Relaxed structures: Fm-3m KF(100) on Pnma BaCO3(101)

4 cells of KF(100) on 1 of BaCO3(101), with [001] along [010]; the film is strained by +3.3% and +0.9% in the plane and −0.5% along its normal. The learned potential PET-MAD placed the film on the substrate, for up to three pairs of terminations. DFT then relaxed up to 6 Å on each side of the interface, with the rest of the substrate held and the rest of the film rigid, and the same atoms of each slab alone.

The interface (16 Ba, 16 C, 28 F, 28 K and 48 O atoms), relaxed in r2SCAN+rVV10:
136
Lattice="5.3228 0 0 0 10.9029 0 0 0 50.4" pbc="T T F"
O 2.86 10.708 6.616
O 5.108 10.702 6.626
C 3.984 0.339 6.916
Ba 1.323 2.091 6.981
O 0.213 4.519 7.432
O 2.439 4.506 7.447
O 3.985 1.497 7.528
C 1.327 5.086 7.706
Ba 1.328 8.829 7.722
O 1.331 6.248 8.305
O 3.989 8.286 8.569
Ba 3.989 5.659 9.331
C 3.989 9.294 9.365
O 1.33 2.111 9.601
O 2.875 9.822 9.745
O 5.105 9.817 9.75
Ba 3.992 1.452 10.309
C 1.33 3.216 10.277
O 2.446 3.745 10.634
O 0.215 3.75 10.628
O 2.871 7.011 11.649
O 5.113 7.011 11.649
C 3.992 7.542 12.021
Ba 1.331 9.323 11.972
O 0.21 0.952 12.513
O 2.452 0.952 12.513
O 3.992 8.628 12.725
Ba 1.331 5.095 12.832
C 1.331 1.482 12.886
O 1.331 2.512 13.67
O 3.992 4.622 13.741
C 3.992 5.652 14.525
Ba 3.992 2.038 14.579
O 1.331 9.408 14.686
O 2.871 6.181 14.898
O 5.113 6.181 14.898
Ba 3.992 8.714 15.439
C 1.331 10.495 15.39
O 0.21 0.122 15.762
O 2.452 0.122 15.762
O 2.871 3.404 16.779
O 5.113 3.404 16.779
Ba 1.331 5.716 17.102
C 3.992 3.935 17.151
O 0.21 8.248 17.643
O 2.452 8.248 17.643
O 3.992 5.021 17.855
Ba 1.331 1.488 17.962
C 1.331 8.778 18.016
O 1.331 9.807 18.8
O 3.992 1.014 18.871
C 3.992 2.044 19.655
Ba 3.992 9.334 19.709
O 1.331 5.801 19.816
O 2.871 2.574 20.028
O 5.113 2.574 20.028
C 1.331 6.887 20.52
Ba 3.992 5.106 20.569
O 0.215 7.411 20.895
O 2.447 7.41 20.895
O 2.874 10.682 21.914
O 5.111 10.681 21.916
C 3.993 0.323 22.243
Ba 1.331 2.111 22.223
O 0.217 4.642 22.797
O 2.448 4.64 22.799
O 3.993 1.452 22.875
C 1.333 5.154 23.192
Ba 1.332 8.756 23.187
O 1.333 6.151 24.011
O 3.993 8.212 24.088
C 3.994 9.268 24.847
Ba 3.995 5.642 24.875
O 1.335 1.946 25.058
O 2.877 9.793 25.21
O 5.111 9.79 25.213
Ba 3.996 1.36 25.514
C 1.334 3.137 25.6
O 0.214 3.705 25.848
O 2.455 3.704 25.85
F 3.995 5.924 27.586
K 1.334 5.613 27.845
K 1.334 0.086 27.861
F 3.995 0.485 27.95
K 3.995 8.578 27.873
F 1.334 8.312 28.104
K 3.995 3.26 28.204
F 1.331 2.711 28.277
F 1.335 5.676 30.55
F 1.335 0.197 30.612
K 3.997 0.309 30.596
K 3.997 5.816 30.605
K 1.335 8.427 30.626
F 3.996 8.48 30.58
K 1.335 2.937 30.717
F 3.996 3.104 30.711
K 1.335 0.282 33.258
F 3.997 0.282 33.258
F 1.335 3.007 33.258
K 3.997 3.007 33.258
K 1.335 5.733 33.258
F 3.997 5.733 33.258
F 1.335 8.459 33.258
K 3.997 8.459 33.258
F 1.335 0.282 35.883
K 3.997 0.282 35.883
K 1.335 3.007 35.883
F 3.997 3.007 35.883
F 1.335 5.733 35.883
K 3.997 5.733 35.883
K 1.335 8.459 35.883
F 3.997 8.459 35.883
K 1.335 0.282 38.508
F 3.997 0.282 38.508
F 1.335 3.007 38.508
K 3.997 3.007 38.508
K 1.335 5.733 38.508
F 3.997 5.733 38.508
F 1.335 8.459 38.508
K 3.997 8.459 38.508
F 1.335 0.283 41.148
K 4.006 0.29 41.136
K 1.344 3.015 41.136
F 3.997 3.009 41.148
F 1.335 5.734 41.148
K 4.006 5.741 41.136
K 1.344 8.467 41.136
F 3.997 8.46 41.148
F 3.994 0.279 43.742
F 1.333 3.005 43.742
F 3.994 5.73 43.742
F 1.333 8.456 43.742
K 1.334 0.282 43.763
K 3.996 3.007 43.763
K 1.334 5.733 43.763
K 3.996 8.459 43.763

The strained slab of Fm-3m KF(100) alone (28 F and 28 K atoms), relaxed in r2SCAN+rVV10:
56
Lattice="5.3228 0 0 0 10.9029 0 0 0 28.8" pbc="T T F"
K 1.336 0.278 6.521
F 3.997 0.278 6.539
F 1.335 3.004 6.539
K 3.997 3.004 6.521
K 1.336 5.73 6.521
F 3.997 5.729 6.539
F 1.335 8.455 6.539
K 3.997 8.456 6.521
F 1.335 0.278 9.142
F 3.997 3.004 9.142
F 1.335 5.73 9.142
F 3.997 8.456 9.142
K 3.998 0.278 9.151
K 1.336 3.004 9.151
K 3.998 5.73 9.151
K 1.336 8.455 9.151
K 1.337 0.278 11.775
F 3.998 0.278 11.775
F 1.337 3.004 11.775
K 3.998 3.004 11.775
K 1.337 5.729 11.775
F 3.998 5.729 11.775
F 1.337 8.455 11.775
K 3.998 8.455 11.775
F 1.337 0.278 14.4
K 3.998 0.278 14.4
K 1.337 3.004 14.4
F 3.998 3.004 14.4
F 1.337 5.729 14.4
K 3.998 5.729 14.4
K 1.337 8.455 14.4
F 3.998 8.455 14.4
K 1.337 0.278 17.025
F 3.998 0.278 17.025
F 1.337 3.004 17.025
K 3.998 3.004 17.025
K 1.337 5.729 17.025
F 3.998 5.729 17.025
F 1.337 8.455 17.025
K 3.998 8.455 17.025
F 1.337 0.279 19.665
K 4.007 0.286 19.652
K 1.346 3.012 19.652
F 3.998 3.005 19.665
F 1.337 5.731 19.665
K 4.007 5.737 19.652
K 1.346 8.463 19.652
F 3.998 8.457 19.665
K 1.336 0.278 22.279
F 3.996 0.275 22.259
F 1.335 3.001 22.259
K 3.997 3.004 22.279
K 1.336 5.729 22.279
F 3.996 5.727 22.259
F 1.335 8.453 22.259
K 3.997 8.455 22.279
